Relaxed surfaces of BaIr2GeSi (P4/nmm)

Miller indices refer to the conventional cell with roughly a = 4.2 Å, c = 12.2 Å. A slab's termination, or an adsorbate's site, needn't be the most stable one. Unless it was free, the lattice is the bulk crystal's, which may come from another functional.

A (001) slab (4 Ba, 4 Ge, 8 Ir and 4 Si atoms), relaxed in r2SCAN with the first 6 atoms held:
20
Lattice="5.8728 0 0 0 5.8728 0 0 0 27.9087" pbc="T T F"
Ge 4.405 0 12.225
Ge 1.468 2.936 12.225
Ba 1.468 0 13.975
Ba 4.405 2.936 13.975
Si 4.405 0 15.833
Si 1.468 2.936 15.833
Ba 4.405 0 8.204
Ge 1.468 0 9.61
Ge 4.405 2.936 9.61
Ir 0.011 1.479 10.948
Ir 2.926 1.479 10.948
Ir 0.011 4.394 10.948
Ir 2.926 4.394 10.948
Ir 2.942 1.462 16.972
Ir 5.867 1.462 16.972
Ir 2.942 4.41 16.972
Ir 5.867 4.41 16.972
Si 1.468 0 18.179
Si 4.405 2.936 18.179
Ba 1.468 2.936 19.719

A (112) slab (8 Ba, 8 Ge, 16 Ir and 8 Si atoms), relaxed in r2SCAN:
40
Lattice="5.8728 0 0 0 13.4577 0 0 0 25.3567" pbc="T T F"
Ge 0 5.826 7.9
Si 0 12.481 7.925
Ba 2.936 0.916 8.39
Ba 2.936 7.73 8.364
Ir 1.599 4.35 8.88
Ir 4.274 4.35 8.88
Ir 1.516 11.038 8.866
Ir 4.357 11.038 8.866
Ge 0 2.539 9.369
Si 0 9.343 9.48
Si 2.936 11.389 10.666
Ge 2.936 4.822 10.83
Ir 1.453 2.893 11.331
Ir 4.42 2.893 11.331
Ba 0 6.312 11.328
Ba 0 13.022 11.273
Ir 1.467 9.613 11.354
Ir 4.406 9.613 11.354
Ge 2.936 1.122 12.099
Si 2.936 7.969 12.178
Si 0 9.977 13.179
Ge 0 3.365 13.258
Ir 1.484 1.595 14.026
Ir 4.389 1.595 14.026
Ir 1.47 8.332 14.003
Ir 4.403 8.332 14.003
Ba 2.936 11.633 14.028
Ba 2.936 4.923 14.083
Ge 0 13.123 14.527
Si 0 6.556 14.69
Si 2.936 8.602 15.877
Ge 2.936 1.949 15.988
Ir 1.337 0.138 16.476
Ir 4.536 0.138 16.476
Ir 1.421 6.907 16.49
Ir 4.452 6.907 16.49
Ba 0 3.572 16.966
Ba 0 10.216 16.992
Si 2.936 5.464 17.432
Ge 2.936 12.119 17.457

A (103) slab (8 Ba, 8 Ge, 16 Ir and 8 Si atoms), relaxed in r2SCAN:
40
Lattice="4.1527 0 0 0 17.3732 0 0 0 25.9302" pbc="T T F"
Ge 3.115 4.295 8.385
Ir 3.115 6.738 8.452
Ba 3.115 10.34 8.528
Si 1.038 13.018 8.537
Ir 1.038 15.376 8.47
Ba 1.038 1.614 8.574
Si 3.115 16.145 8.723
Ge 1.038 7.693 8.957
Ir 1.038 5.141 9.437
Ir 3.115 13.733 9.427
Ir 3.115 3.468 10.737
Ir 1.038 12.111 10.767
Ge 3.115 1.054 11.28
Si 1.038 9.788 11.376
Ba 3.115 7.062 11.63
Si 3.115 12.886 11.606
Ba 1.038 15.721 11.585
Ge 1.038 4.321 11.708
Ir 1.038 1.935 12.208
Ir 3.115 10.601 12.197
Ir 3.115 0.549 13.723
Ir 1.038 9.256 13.733
Ge 3.115 15.536 14.222
Ba 3.115 4.136 14.345
Si 1.038 6.971 14.324
Ba 1.038 12.795 14.3
Si 3.115 10.069 14.555
Ge 1.038 1.43 14.651
Ir 3.115 7.746 15.164
Ir 1.038 16.389 15.193
Ir 1.038 6.124 16.503
Ir 3.115 14.716 16.493
Ge 3.115 12.164 16.973
Si 1.038 3.711 17.207
Ba 3.115 0.87 17.356
Si 3.115 6.839 17.393
Ba 1.038 9.517 17.403
Ir 3.115 4.48 17.46
Ir 1.038 13.119 17.478
Ge 1.038 15.562 17.546

A (101) slab (6 Ba, 6 Ge, 12 Ir and 6 Si atoms), relaxed in r2SCAN:
30
Lattice="4.1527 0 0 0 12.801 0 0 0 26.4559" pbc="T T F"
Si 1.038 10.747 7.749
Ge 3.115 3.863 7.842
Ir 1.038 4.82 8.521
Ir 3.115 10.912 8.483
Ba 1.038 1.255 9.041
Ba 3.115 7.633 9.041
Ir 3.115 4.145 10.348
Ir 1.038 10.518 10.334
Si 3.115 11.536 10.715
Ge 1.038 5.39 10.835
Ge 3.115 2.171 11.791
Si 1.038 8.703 11.84
Ir 1.038 3.391 12.254
Ir 3.115 9.762 12.267
Ba 1.038 12.609 13.177
Ba 3.115 6.257 13.279
Ir 3.115 2.674 14.202
Ir 1.038 9.104 14.189
Si 3.115 10.163 14.616
Ge 1.038 3.894 14.665
Ge 3.115 0.675 15.62
Si 1.038 7.331 15.741
Ir 1.038 1.92 16.108
Ir 3.115 8.348 16.122
Ba 3.115 4.811 17.415
Ba 1.038 11.233 17.414
Ir 3.115 1.245 17.935
Ir 1.038 7.955 17.972
Ge 1.038 2.202 18.614
Si 3.115 8.119 18.707

A (102) slab (8 Ba, 8 Ge, 16 Ir and 8 Si atoms), relaxed in r2SCAN:
40
Lattice="4.1527 0 0 0 14.6834 0 0 0 29.0971" pbc="T T F"
Si 1.038 9.276 8.029
Ba 3.115 6.111 8.639
Ir 3.115 9.305 8.785
Ir 3.115 2.361 8.975
Ge 1.038 3.39 8.957
Ge 3.115 14.665 9.451
Ba 1.038 12.04 10.001
Ir 1.038 1.042 10.261
Ir 1.038 8.401 10.461
Si 3.115 9.266 11.114
Si 1.038 6.192 11.33
Ba 3.115 3.422 11.941
Ir 3.115 14.364 11.925
Ir 3.115 7.1 12.063
Ge 1.038 0.734 12.655
Ge 3.115 12.126 12.938
Ir 1.038 5.887 13.704
Ir 1.038 13.172 13.67
Ba 1.038 9.549 13.807
Si 3.115 6.818 14.397
Si 1.038 3.757 14.7
Ba 3.115 1.026 15.291
Ir 3.115 4.688 15.393
Ir 3.115 12.086 15.427
Ge 1.038 13.133 16.159
Ge 3.115 9.841 16.442
Ir 1.038 3.475 17.035
Ba 1.038 7.154 17.156
Ir 1.038 10.894 17.173
Si 3.115 4.383 17.767
Si 1.038 1.309 17.983
Ir 3.115 2.174 18.636
Ir 3.115 9.533 18.836
Ba 3.115 13.219 19.096
Ge 1.038 10.594 19.646
Ge 3.115 7.185 20.14
Ir 1.038 8.214 20.122
Ir 1.038 1.27 20.312
Ba 1.038 4.464 20.458
Si 3.115 1.3 21.068

A (213) slab (14 Ba, 14 Ge, 28 Ir and 14 Si atoms), relaxed in r2SCAN:
70
Lattice="9.2858 0 0 -1.8572 13.329 0 0 0 26.7664" pbc="T T F"
Ir 7.272 1.091 8.119
Ba 8.067 4.259 8.104
Ge 4.26 8.84 8.141
Ba 7.154 10.955 8.099
Ge 1.336 6.542 8.241
Ir 6.291 7.509 8.194
Si 5.142 1.844 8.266
Si 0.453 13.265 8.378
Ir -0.514 7.838 8.888
Ir 0.5 1.173 8.977
Ir 2.356 8.285 9.542
Ir 3.285 1.667 9.597
Ba 4.173 5.216 9.689
Ba 3.277 11.853 9.721
Ge 0.49 9.849 9.852
Si 1.406 3.115 9.95
Si 7.922 0.582 10.246
Ge 7.003 7.036 10.375
Ir 5.118 8.692 10.432
Ir 6.048 2.073 10.475
Ir 8.827 2.517 11.343
Ir 7.915 9.148 11.316
Si 6.967 3.93 11.636
Ge 6.045 10.663 11.558
Ba 0.521 6.009 11.685
Ba -0.447 12.668 11.71
Si 4.173 1.443 11.778
Ge 3.246 7.979 11.809
Ir 2.32 2.878 12.141
Ir 1.393 9.545 12.124
Ir 5.111 3.287 12.943
Ir 4.175 9.954 12.94
Ge 2.32 11.529 13.211
Ba 6.974 0.152 13.339
Si 3.253 4.733 13.261
Ba 6.026 6.835 13.427
Si 0.461 2.254 13.505
Ge -0.463 8.786 13.555
Ir 7.889 3.699 13.823
Ir 6.968 10.362 13.826
Ir 1.395 4.109 14.626
Ir 0.465 10.771 14.642
Si -0.458 5.543 14.989
Ge -1.388 12.336 14.957
Ba 3.194 0.977 15.081
Si 6.033 3.056 15.13
Ba 2.304 7.648 15.056
Ge 5.098 9.652 15.208
Ir 4.173 4.47 15.423
Ir 3.228 11.168 15.45
Ir 6.952 4.913 16.291
Ir 6.025 11.623 16.334
Ge 4.14 13.28 16.392
Si 5.078 6.405 16.52
Si 2.308 3.871 16.816
Ge 1.368 10.467 16.914
Ba 7.866 8.463 17.045
Ba 8.827 1.771 17.077
Ir 0.429 5.32 17.169
Ir -0.498 12.03 17.225
Ir 3.214 5.814 17.789
Ir 2.371 12.478 17.878
Si 1.405 7.05 18.389
Ge 2.378 0.445 18.525
Si 7.858 5.142 18.501
Ir 5.728 5.896 18.647
Ge 6.883 11.476 18.626
Ir 4.852 12.807 18.572
Ba 4.934 2.728 18.662
Ba 3.989 9.361 18.668

A (203) slab (12 Ba, 12 Ge, 24 Ir and 12 Si atoms), relaxed in r2SCAN with the first 24 atoms held:
60
Lattice="4.1527 0 0 0 27.2339 0 0 0 27.9386" pbc="T T F"
Ge 1.038 16.821 11.789
Ir 3.115 8.393 12.123
Ir 1.038 22.01 12.123
Ge 3.115 13.581 12.457
Ba 3.115 4.76 12.589
Si 3.115 23.04 12.653
Ir 3.115 1.109 13.046
Ir 1.038 14.726 13.046
Si 1.038 20.029 13.439
Ba 1.038 11.076 13.503
Ge 1.038 2.255 13.635
Ir 1.038 7.443 13.969
Ir 3.115 21.06 13.969
Ge 3.115 26.248 14.303
Ba 3.115 17.427 14.436
Si 3.115 8.474 14.499
Ir 1.038 0.16 14.892
Ir 3.115 13.777 14.892
Si 1.038 5.463 15.286
Ba 1.038 23.743 15.349
Ge 1.038 14.922 15.482
Ir 3.115 6.493 15.816
Ir 1.038 20.11 15.816
Ge 3.115 11.682 16.15
Si 1.038 10.084 7.849
Ir 3.115 10.187 8.596
Ge 3.115 15.776 8.632
Ba 3.115 6.983 8.887
Ir 1.038 16.629 9.437
Ba 1.038 13.104 9.535
Si 1.038 22.594 9.613
Ge 1.038 4.356 9.66
Ir 3.115 3.332 9.762
Ir 1.038 9.465 10.366
Ir 3.115 22.674 10.364
Ba 3.115 19.36 10.478
Ge 3.115 1.035 10.571
Si 3.115 10.412 10.905
Ir 1.038 2.198 11.22
Ir 3.115 15.672 11.177
Ba 1.038 25.668 11.418
Si 1.038 7.398 11.565
Si 3.115 21.105 16.374
Ba 3.115 2.835 16.52
Ir 3.115 26.305 16.719
Ir 1.038 12.831 16.761
Si 1.038 18.091 17.034
Ge 1.038 0.234 17.368
Ba 1.038 9.143 17.461
Ir 1.038 5.829 17.575
Ir 3.115 19.038 17.573
Ir 1.038 25.171 18.177
Si 3.115 5.909 18.325
Ge 3.115 24.147 18.278
Ba 3.115 15.399 18.404
Ir 3.115 11.874 18.501
Ba 1.038 21.52 19.052
Ge 1.038 12.727 19.306
Ir 1.038 18.316 19.342
Si 3.115 18.419 20.09

A (113) slab (10 Ba, 10 Ge, 20 Ir and 10 Si atoms), relaxed in r2SCAN with the first 18 atoms held:
50
Lattice="5.8728 0 0 2.9364 14.9741 0 0 0 27.5026" pbc="T T F"
Ir 4.405 8.064 11.891
Ir 7.341 8.064 11.891
Si 2.936 6.263 12.397
Ba 5.873 11.367 12.479
Ge 5.873 1.618 12.649
Ir 4.405 14.687 13.079
Ir 7.341 14.687 13.079
Ge 2.936 12.782 13.508
Ba 2.936 3.033 13.678
Si 5.873 8.138 13.761
Ir 1.468 6.337 14.266
Ir 4.405 6.337 14.266
Si 5.873 4.536 14.771
Ba 2.936 9.64 14.854
Ge 5.873 14.865 15.024
Ir 4.405 12.96 15.453
Ir 7.341 12.96 15.453
Ge 5.873 11.055 15.883
Ge 5.873 5.151 7.913
Ir 1.592 3.516 8.599
Ir 4.282 3.516 8.599
Ba 2.936 6.887 8.573
Ge 5.873 1.633 8.72
Si 5.873 11.519 9.07
Ir 4.371 9.917 9.706
Ir 7.375 9.917 9.706
Ba 2.936 13.262 9.791
Si 5.873 8.122 10.002
Ge 2.937 3.592 10.571
Ir 1.469 1.585 10.705
Ir 4.404 1.585 10.705
Ge 5.873 14.645 11.105
Ba 5.873 4.859 11.314
Si 2.936 9.926 11.524
Ba 5.873 1.277 16.028
Si 2.936 6.386 16.146
Ir 1.463 4.601 16.615
Ir 4.41 4.601 16.615
Si 2.936 2.75 17.022
Ba 5.873 7.913 17.329
Ge 2.936 13.039 17.447
Ir 4.483 11.181 17.801
Ir 7.262 11.181 17.801
Si 5.873 4.557 18.527
Ge 2.936 9.503 18.53
Ba 5.873 14.341 18.741
Ir 1.477 2.733 18.817
Ir 4.395 2.733 18.817
Si 5.873 1.103 19.438
Ba 2.936 5.57 19.672
